Relaxed structures from a DFT study of the CsCl-type RuAl(110) / L12 Al3Sc(111) junction

They can include metastable forms and reference structures, such as a clean host or a free molecule. Learned potentials proposed many of the starting structures, and made any amorphous part.

The stack (135 Al, 60 Ru and 25 Sc atoms), relaxed in r2SCAN under constraints:
220
Lattice="10.1718 0 0 -5.0859 14.5311 0 0 0 34" pbc="T T F"
Al 0.848 1.211 6.5
Ru 3.391 1.211 6.5
Al 5.934 1.211 6.5
Ru 8.477 1.211 6.5
Ru 0 3.633 6.5
Al 2.543 3.633 6.5
Ru 5.086 3.633 6.5
Al 7.629 3.633 6.5
Al -0.848 6.055 6.5
Ru 1.695 6.055 6.5
Al 4.238 6.055 6.5
Ru 6.781 6.055 6.5
Ru -1.695 8.476 6.5
Al 0.848 8.476 6.5
Ru 3.391 8.476 6.5
Al 5.934 8.476 6.5
Al -2.543 10.898 6.5
Ru 0 10.898 6.5
Al 2.543 10.898 6.5
Ru 5.086 10.898 6.5
Ru -3.391 13.32 6.5
Al -0.848 13.32 6.5
Ru 1.695 13.32 6.5
Al 4.238 13.32 6.5
Ru 0 0 8.625
Al 2.543 0 8.625
Ru 5.086 0 8.625
Al 7.629 0 8.625
Al -0.848 2.422 8.625
Ru 1.695 2.422 8.625
Al 4.238 2.422 8.625
Ru 6.781 2.422 8.625
Ru -1.695 4.844 8.625
Al 0.848 4.844 8.625
Ru 3.391 4.844 8.625
Al 5.934 4.844 8.625
Al -2.543 7.266 8.625
Ru 0 7.266 8.625
Al 2.543 7.266 8.625
Ru 5.086 7.266 8.625
Ru -3.391 9.687 8.625
Al -0.848 9.687 8.625
Ru 1.695 9.687 8.625
Al 4.238 9.687 8.625
Al -4.238 12.109 8.625
Ru -1.695 12.109 8.625
Al 0.848 12.109 8.625
Ru 3.391 12.109 8.625
Al 0.858 1.213 10.722
Al 5.933 1.207 10.722
Ru 8.481 1.212 10.745
Al 2.55 3.629 10.728
Al 7.634 3.634 10.71
Al -0.851 6.044 10.699
Ru 1.701 6.05 10.747
Al 4.242 6.057 10.732
Ru 6.778 6.058 10.749
Al 0.848 8.48 10.689
Al 5.93 8.479 10.731
Al -2.552 10.899 10.736
Al 2.539 10.904 10.701
Al -0.852 13.325 10.741
Ru 1.685 13.323 10.748
Al 4.237 13.323 10.714
Ru 3.395 1.211 10.774
Ru 0.013 3.627 10.751
Ru 5.087 3.633 10.758
Ru -1.702 8.479 10.753
Ru 3.391 8.474 10.751
Ru -0.014 10.903 10.751
Ru 5.083 10.898 10.752
Ru -3.389 13.322 10.76
Ru 0.016 0.006 12.835
Ru 6.788 2.425 12.819
Ru -1.694 4.841 12.816
Ru -0.003 7.272 12.772
Ru 1.674 9.693 12.794
Ru 3.366 12.115 12.811
Ru 5.092 0.014 12.883
Al 7.63 0.003 12.889
Al -0.825 2.426 12.89
Ru 1.728 2.412 12.876
Al 0.869 4.838 12.895
Ru 3.405 4.836 12.859
Al 5.944 4.856 12.916
Al 2.552 7.253 12.898
Ru 5.095 7.269 12.865
Al 7.622 7.265 12.916
Al -0.871 9.702 12.919
Al 4.225 9.679 12.899
Ru 6.768 9.68 12.875
Ru -1.718 12.108 12.873
Al 0.821 12.114 12.91
Al 5.915 12.092 12.908
Al 4.255 2.421 12.952
Al -2.531 14.527 12.95
Al -0.821 6.043 14.746
Al 0.838 8.484 14.747
Al 7.635 3.609 14.825
Al 2.49 10.893 14.785
Al -0.834 13.309 14.835
Al 4.196 13.321 14.794
Al 0.893 1.214 14.867
Al 5.99 1.261 14.865
Al 2.574 3.621 14.884
Al 4.265 6.071 14.87
Al 5.941 8.455 14.912
Al -2.575 10.885 14.9
Ru 8.515 1.21 15.078
Ru 0.001 3.659 15.138
Ru 3.351 8.475 15.137
Ru 4.986 10.895 15.129
Ru 5.119 3.659 15.163
Ru 6.857 6.029 15.246
Ru 1.708 6.05 15.151
Ru -1.675 8.451 15.152
Ru -0.007 10.891 15.245
Ru -3.476 13.263 15.228
Ru 1.695 13.316 15.199
Ru 3.465 1.156 15.445
Al 0.104 7.207 16.881
Al 7.813 -0.001 17.089
Al -0.628 2.277 17.066
Al -1.589 4.917 17.132
Al 4.484 9.364 17.086
Al 1.653 9.598 17.105
Al 3.456 11.941 17.095
Al 5.666 5.248 17.244
Al 7.532 7.408 17.22
Al -4.883 14.127 17.16
Al 5.183 0.25 17.264
Al 4.035 2.938 17.275
Al 6.076 11.435 17.257
Al 0.73 12.168 17.262
Sc -2.042 13.203 17.339
Sc 1.28 4.456 17.362
Sc 2.997 6.996 17.361
Sc -1.364 9.935 17.375
Al 1.939 1.459 17.466
Sc 6.758 2.585 17.451
Al 7.367 5.623 19.617
Sc -0.246 7.176 19.637
Al 4.98 7.177 19.571
Al 2.285 11.569 19.568
Al 4.841 12.974 19.565
Al 7.311 0.08 19.699
Sc -0.196 1.343 19.693
Al 4.883 1.458 19.696
Al 2.299 2.884 19.741
Al -2.794 8.587 19.69
Al 2.322 8.718 19.733
Al -2.739 11.575 19.655
Al -0.316 4.255 19.774
Sc 4.79 4.302 19.791
Al 2.22 5.685 19.828
Sc 4.878 10.106 19.761
Sc -0.241 13.04 19.849
Al -2.744 14.472 19.801
Al -0.033 10.142 19.862
Al 7.42 2.845 20.065
Sc 3.184 13.026 22.019
Sc 3.188 1.423 22.104
Al 8.298 1.388 22.15
Al 0.632 2.856 22.112
Al 3.154 4.321 22.13
Al 0.618 5.778 22.101
Al 5.734 5.79 22.073
Al -1.916 7.228 22.058
Sc 3.198 7.211 22.066
Al 0.641 8.654 22.092
Al 5.727 8.655 22.097
Sc -1.918 10.125 22.068
Al 3.171 10.115 22.086
Al 0.644 11.579 22.131
Al 5.726 11.585 22.071
Al -4.439 14.475 22.087
Al 0.65 14.51 22.111
Al 5.701 2.892 22.173
Sc 8.272 4.343 22.166
Al -1.915 13.036 22.155
Al 1.483 1.402 24.472
Sc 6.569 1.402 24.472
Al 4.026 2.855 24.472
Al 9.112 2.855 24.472
Sc 1.483 4.308 24.472
Al 6.569 4.308 24.472
Al -1.06 5.761 24.472
Al 4.026 5.761 24.472
Al 1.483 7.214 24.472
Sc 6.569 7.214 24.472
Al -1.06 8.667 24.472
Al 4.026 8.667 24.472
Sc 1.483 10.12 24.472
Al 6.569 10.12 24.472
Al -1.06 11.573 24.472
Al 4.026 11.573 24.472
Sc -3.603 13.026 24.472
Al 1.483 13.026 24.472
Al -1.06 14.48 24.472
Al 4.026 14.48 24.472
Sc -0.212 1.402 26.822
Al 4.874 1.402 26.822
Al 2.331 2.855 26.822
Al 7.417 2.855 26.822
Al -0.212 4.308 26.822
Sc 4.874 4.308 26.822
Al 2.331 5.761 26.822
Al 7.417 5.761 26.822
Sc -0.212 7.214 26.822
Al 4.874 7.214 26.822
Al -2.755 8.667 26.822
Al 2.331 8.667 26.822
Al -0.212 10.12 26.822
Sc 4.874 10.12 26.822
Al -2.755 11.573 26.822
Al 2.331 11.573 26.822
Sc -0.212 13.026 26.822
Al 4.874 13.026 26.822
Al -2.755 14.48 26.822
Al 2.331 14.48 26.822

The stack (132 Al, 60 Ru and 24 Sc atoms), relaxed in r2SCAN under constraints:
216
Lattice="10.1718 0 0 -5.0859 14.5311 0 0 0 34" pbc="T T F"
Al 0.848 1.211 6.5
Ru 3.391 1.211 6.5
Al 5.934 1.211 6.5
Ru 8.477 1.211 6.5
Ru 0 3.633 6.5
Al 2.543 3.633 6.5
Ru 5.086 3.633 6.5
Al 7.629 3.633 6.5
Al -0.848 6.055 6.5
Ru 1.695 6.055 6.5
Al 4.238 6.055 6.5
Ru 6.781 6.055 6.5
Ru -1.695 8.476 6.5
Al 0.848 8.476 6.5
Ru 3.391 8.476 6.5
Al 5.934 8.476 6.5
Al -2.543 10.898 6.5
Ru 0 10.898 6.5
Al 2.543 10.898 6.5
Ru 5.086 10.898 6.5
Ru -3.391 13.32 6.5
Al -0.848 13.32 6.5
Ru 1.695 13.32 6.5
Al 4.238 13.32 6.5
Ru 0 0 8.625
Al 2.543 0 8.625
Ru 5.086 0 8.625
Al 7.629 0 8.625
Al -0.848 2.422 8.625
Ru 1.695 2.422 8.625
Al 4.238 2.422 8.625
Ru 6.781 2.422 8.625
Ru -1.695 4.844 8.625
Al 0.848 4.844 8.625
Ru 3.391 4.844 8.625
Al 5.934 4.844 8.625
Al -2.543 7.266 8.625
Ru 0 7.266 8.625
Al 2.543 7.266 8.625
Ru 5.086 7.266 8.625
Ru -3.391 9.687 8.625
Al -0.848 9.687 8.625
Ru 1.695 9.687 8.625
Al 4.238 9.687 8.625
Al -4.238 12.109 8.625
Ru -1.695 12.109 8.625
Al 0.848 12.109 8.625
Ru 3.391 12.109 8.625
Al 0.853 1.209 10.724
Al 5.931 1.202 10.709
Ru -0.002 3.627 10.749
Al 2.543 3.627 10.713
Al 7.635 3.638 10.714
Al -0.845 6.058 10.718
Ru 1.696 6.053 10.738
Al 4.246 6.068 10.708
Ru -1.7 8.475 10.744
Al 0.845 8.473 10.723
Ru 3.392 8.483 10.737
Al 5.935 8.486 10.722
Al -2.551 10.897 10.734
Ru -0.006 10.901 10.744
Al 2.535 10.897 10.716
Ru 5.082 10.909 10.742
Al -0.854 13.319 10.736
Al 4.238 13.327 10.727
Ru 3.393 1.212 10.758
Ru 8.48 1.209 10.756
Ru 5.094 3.632 10.751
Ru 6.781 6.058 10.753
Ru -3.39 13.322 10.764
Ru 1.69 13.325 10.757
Ru 1.706 2.428 12.844
Ru 6.797 2.394 12.812
Ru -1.676 4.844 12.836
Ru 3.416 4.861 12.795
Ru -0.013 7.264 12.838
Al 2.539 7.285 12.849
Ru 5.1 7.277 12.839
Ru 1.677 9.69 12.827
Ru 3.364 12.107 12.826
Ru 0.009 0.009 12.858
Al 2.554 0.01 12.934
Ru 5.087 0.017 12.859
Al -0.823 2.411 12.924
Al 4.253 2.439 12.915
Al 0.851 4.835 12.872
Al 5.956 4.853 12.907
Al 7.618 7.251 12.913
Al -0.865 9.684 12.876
Al 4.234 9.702 12.87
Ru 6.763 9.683 12.857
Ru -1.714 12.104 12.865
Al 0.831 12.12 12.909
Al 5.921 12.1 12.912
Al 2.551 14.522 12.937
Al 7.664 3.559 14.738
Al 2.604 3.728 14.791
Al 4.209 6.098 14.825
Al -0.859 13.322 14.841
Al 4.211 13.285 14.802
Al 0.911 1.228 14.883
Al 5.961 1.237 14.866
Al -0.893 6.051 14.902
Al 0.849 8.461 14.904
Al 5.951 8.463 14.947
Al -2.562 10.88 14.92
Al 2.51 10.886 14.863
Ru 1.665 6.076 15.013
Ru 3.406 8.504 15.038
Ru 5.145 3.683 15.141
Ru -1.703 8.473 15.055
Ru -0.015 10.857 15.071
Ru 5.043 10.889 15.146
Ru 3.413 1.321 15.222
Ru 0.05 3.637 15.202
Ru 6.777 6.008 15.243
Ru -3.404 13.333 15.178
Ru 8.571 1.166 15.298
Ru 1.665 13.301 15.275
Al 2.079 2.61 17.12
Al 0.539 5.218 17.053
Sc 2.623 7.25 17.137
Al -2.391 7.28 17.089
Al -0.793 9.545 17.051
Al 4.377 9.557 17.124
Al -4.014 11.779 17.128
Al 0.295 12.099 17.122
Al -4.953 14.365 17.132
Al 7.102 0.528 17.216
Al 4.916 2.307 17.197
Al -0.572 2.377 17.238
Al 4.99 5.205 17.171
Sc -2.015 14.285 17.237
Sc 7.588 4.251 17.315
Sc 3.122 12.371 17.311
Al -1.633 11.555 19.302
Al 0.968 1.208 19.418
Sc 5.958 7.011 19.447
Al 3.43 2.644 19.536
Al 3.411 5.586 19.507
Al -1.593 5.681 19.55
Al 0.911 7.05 19.524
Al -1.651 8.557 19.495
Sc 0.926 10.016 19.475
Al 6.026 9.984 19.484
Al 3.451 14.314 19.538
Al 8.439 2.73 19.633
Sc 0.869 4.083 19.604
Al 5.938 4.111 19.602
Al 3.485 8.559 19.595
Al 0.977 12.88 19.579
Sc 5.96 1.231 19.712
Sc -4.188 12.912 19.686
Al 3.527 11.343 19.793
Al -1.645 14.357 19.921
Sc 9.395 1.227 21.898
Al 1.764 2.666 21.945
Al -0.789 4.146 21.95
Sc 4.283 4.147 21.926
Al 1.755 5.6 21.935
Al 6.852 5.609 21.921
Al 4.311 7.042 21.91
Sc -0.763 7.056 21.92
Al 1.763 8.506 21.931
Al 6.856 8.482 21.906
Al -0.775 9.938 21.906
Al -3.286 11.364 21.934
Al 4.314 1.235 22.041
Al 6.831 2.698 22
Sc 4.343 9.925 22.003
Al 1.769 11.373 21.963
Sc -0.751 12.809 21.986
Al 4.312 12.846 22.01
Al -3.337 14.281 22.045
Al 1.786 14.286 21.977
Sc 2.612 1.237 24.322
Al 7.698 1.237 24.322
Al 0.069 2.69 24.322
Al 5.155 2.69 24.322
Al 2.612 4.143 24.322
Sc 7.698 4.143 24.322
Al 0.069 5.597 24.322
Al 5.155 5.597 24.322
Sc 2.612 7.05 24.322
Al 7.698 7.05 24.322
Al 0.069 8.503 24.322
Al 5.155 8.503 24.322
Sc -2.474 9.956 24.322
Al 2.612 9.956 24.322
Al 0.069 11.409 24.322
Al 5.155 11.409 24.322
Al -2.474 12.862 24.322
Sc 2.612 12.862 24.322
Al 0.069 14.315 24.322
Al 5.155 14.315 24.322
Al 0.917 1.237 26.672
Sc 6.003 1.237 26.672
Al 3.46 2.69 26.672
Al 8.546 2.69 26.672
Sc 0.917 4.143 26.672
Al 6.003 4.143 26.672
Al -1.626 5.597 26.672
Al 3.46 5.597 26.672
Al 0.917 7.05 26.672
Sc 6.003 7.05 26.672
Al -1.626 8.503 26.672
Al 3.46 8.503 26.672
Sc 0.917 9.956 26.672
Al 6.003 9.956 26.672
Al -1.626 11.409 26.672
Al 3.46 11.409 26.672
Sc -4.168 12.862 26.672
Al 0.917 12.862 26.672
Al -1.626 14.315 26.672
Al 3.46 14.315 26.672

One of the parted halves (60 Al and 60 Ru atoms), relaxed in r2SCAN with the first 48 atoms held:
120
Lattice="10.1718 0 0 -5.0859 14.5311 0 0 0 34" pbc="T T F"
Al 0.848 1.211 6.5
Ru 3.391 1.211 6.5
Al 5.934 1.211 6.5
Ru 8.477 1.211 6.5
Ru 0 3.633 6.5
Al 2.543 3.633 6.5
Ru 5.086 3.633 6.5
Al 7.629 3.633 6.5
Al -0.848 6.055 6.5
Ru 1.695 6.055 6.5
Al 4.238 6.055 6.5
Ru 6.781 6.055 6.5
Ru -1.695 8.476 6.5
Al 0.848 8.476 6.5
Ru 3.391 8.476 6.5
Al 5.934 8.476 6.5
Al -2.543 10.898 6.5
Ru 0 10.898 6.5
Al 2.543 10.898 6.5
Ru 5.086 10.898 6.5
Ru -3.391 13.32 6.5
Al -0.848 13.32 6.5
Ru 1.695 13.32 6.5
Al 4.238 13.32 6.5
Ru 0 0 8.625
Al 2.543 0 8.625
Ru 5.086 0 8.625
Al 7.629 0 8.625
Al -0.848 2.422 8.625
Ru 1.695 2.422 8.625
Al 4.238 2.422 8.625
Ru 6.781 2.422 8.625
Ru -1.695 4.844 8.625
Al 0.848 4.844 8.625
Ru 3.391 4.844 8.625
Al 5.934 4.844 8.625
Al -2.543 7.266 8.625
Ru 0 7.266 8.625
Al 2.543 7.266 8.625
Ru 5.086 7.266 8.625
Ru -3.391 9.687 8.625
Al -0.848 9.687 8.625
Ru 1.695 9.687 8.625
Al 4.238 9.687 8.625
Al -4.238 12.109 8.625
Ru -1.695 12.109 8.625
Al 0.848 12.109 8.625
Ru 3.391 12.109 8.625
Al 0.85 1.209 10.734
Ru 3.393 1.209 10.742
Al 5.936 1.209 10.735
Ru 8.479 1.209 10.741
Ru 0.003 3.631 10.742
Al 2.546 3.631 10.735
Ru 5.089 3.631 10.742
Al 7.632 3.631 10.735
Al -0.845 6.053 10.735
Ru 1.698 6.053 10.741
Al 4.241 6.053 10.735
Ru 6.784 6.053 10.741
Ru -1.693 8.474 10.742
Al 0.85 8.475 10.735
Ru 3.393 8.474 10.741
Al 5.936 8.474 10.735
Al -2.541 10.897 10.735
Ru 0.002 10.897 10.741
Al 2.545 10.896 10.735
Ru 5.088 10.896 10.741
Ru -3.388 13.318 10.742
Al -0.845 13.318 10.735
Ru 1.698 13.318 10.742
Al 4.241 13.318 10.735
Ru 1.7 2.419 12.845
Ru 6.786 2.419 12.845
Ru -1.69 4.84 12.845
Ru 3.396 4.84 12.845
Ru 0.004 7.263 12.846
Ru 5.09 7.263 12.846
Ru -3.385 9.683 12.846
Ru 1.701 9.683 12.845
Ru -1.692 12.106 12.846
Ru 3.394 12.106 12.846
Ru -5.08 14.527 12.845
Ru 0.006 14.527 12.845
Al -0.844 2.417 12.864
Al 4.243 2.418 12.864
Al 0.853 4.842 12.864
Al 5.94 4.842 12.864
Al -2.539 7.261 12.863
Al 2.547 7.261 12.864
Al -0.842 9.685 12.863
Al 4.244 9.685 12.863
Al -4.234 12.105 12.863
Al 0.852 12.105 12.863
Al -2.537 14.528 12.864
Al 2.548 14.529 12.863
Al 0.854 1.206 14.953
Ru 3.397 1.207 14.976
Al 5.94 1.206 14.953
Ru 8.483 1.206 14.976
Ru 0.007 3.628 14.974
Al 2.549 3.629 14.953
Ru 5.093 3.628 14.974
Al 7.636 3.629 14.953
Al -0.84 6.05 14.953
Ru 1.703 6.051 14.977
Al 4.246 6.05 14.953
Ru 6.789 6.05 14.977
Ru -1.688 8.472 14.973
Al 0.854 8.472 14.953
Ru 3.398 8.471 14.973
Al 5.941 8.472 14.953
Al -2.537 10.893 14.953
Ru 0.005 10.894 14.977
Al 2.548 10.893 14.953
Ru 5.091 10.893 14.976
Ru -3.385 13.315 14.973
Al -0.842 13.316 14.953
Ru 1.701 13.315 14.974
Al 4.244 13.316 14.953

One of the parted halves (75 Al and 25 Sc atoms), relaxed in r2SCAN with the first 40 atoms held:
100
Lattice="10.1718 0 0 -5.0859 14.5311 0 0 0 34" pbc="T T F"
Al 3.494 0.509 24.411
Al 8.58 0.509 24.411
Sc 0.951 1.962 24.411
Al 6.037 1.962 24.411
Al 3.494 3.415 24.411
Al 8.58 3.415 24.411
Al 0.951 4.868 24.411
Sc 6.037 4.868 24.411
Al -1.592 6.321 24.411
Al 3.494 6.321 24.411
Sc 0.951 7.775 24.411
Al 6.037 7.775 24.411
Al -1.592 9.228 24.411
Al 3.494 9.228 24.411
Al 0.951 10.681 24.411
Sc 6.037 10.681 24.411
Al -1.592 12.134 24.411
Al 3.494 12.134 24.411
Al -4.135 13.587 24.411
Sc 0.951 13.587 24.411
Al 1.799 0.509 26.76
Al 6.885 0.509 26.76
Sc 4.342 1.962 26.76
Al 9.428 1.962 26.76
Al 1.799 3.415 26.76
Al 6.885 3.415 26.76
Sc -0.744 4.868 26.76
Al 4.342 4.868 26.76
Al 1.799 6.321 26.76
Al 6.885 6.321 26.76
Al -0.744 7.775 26.76
Sc 4.342 7.775 26.76
Al 1.799 9.228 26.76
Al 6.885 9.228 26.76
Sc -0.744 10.681 26.76
Al 4.342 10.681 26.76
Al -3.287 12.134 26.76
Al 1.799 12.134 26.76
Al -0.744 13.587 26.76
Sc 4.342 13.587 26.76
Al 3.473 0.478 17.224
Al 8.559 0.541 17.225
Al 6.077 1.962 17.226
Al 3.473 3.448 17.225
Al 8.559 3.384 17.224
Al 0.991 4.868 17.227
Al 3.473 6.29 17.224
Al -1.612 6.354 17.224
Al 6.076 7.775 17.227
Al -1.613 9.196 17.225
Al 3.473 9.26 17.225
Al 0.991 10.681 17.227
Al 3.473 12.103 17.224
Al -1.613 12.166 17.225
Al -4.096 13.587 17.227
Sc 0.947 1.962 17.373
Sc 6.033 4.868 17.373
Sc 0.947 7.774 17.373
Sc 6.033 10.681 17.373
Sc 0.947 13.587 17.372
Al 1.813 0.483 19.657
Al 6.898 0.533 19.656
Sc 4.34 1.963 19.705
Al 9.394 1.963 19.655
Al 1.812 3.439 19.656
Al 6.899 3.39 19.657
Sc -0.746 4.869 19.705
Al 4.309 4.869 19.655
Al 1.813 6.296 19.657
Al 6.898 6.346 19.656
Al -0.777 7.775 19.655
Sc 4.34 7.775 19.705
Al 6.898 9.202 19.657
Al 1.812 9.252 19.656
Sc -0.746 10.682 19.705
Al 4.308 10.681 19.655
Al 1.813 12.109 19.657
Al -3.274 12.158 19.656
Al -0.777 13.587 19.655
Sc 4.34 13.588 19.706
Al 0.105 0.513 22.046
Al 5.191 0.506 22.045
Al 2.641 1.962 22.045
Sc 7.731 1.962 22.038
Al 0.105 3.412 22.045
Al 5.191 3.419 22.045
Sc 2.645 4.868 22.038
Al 7.727 4.868 22.045
Al 0.105 6.325 22.045
Al 5.191 6.318 22.045
Sc -2.441 7.775 22.038
Al 2.641 7.775 22.045
Al 0.105 9.224 22.045
Al 5.191 9.232 22.045
Al -2.445 10.681 22.045
Sc 2.645 10.681 22.038
Al 0.105 12.138 22.045
Al 5.191 12.13 22.045
Sc -2.441 13.587 22.038
Al 2.641 13.587 22.045
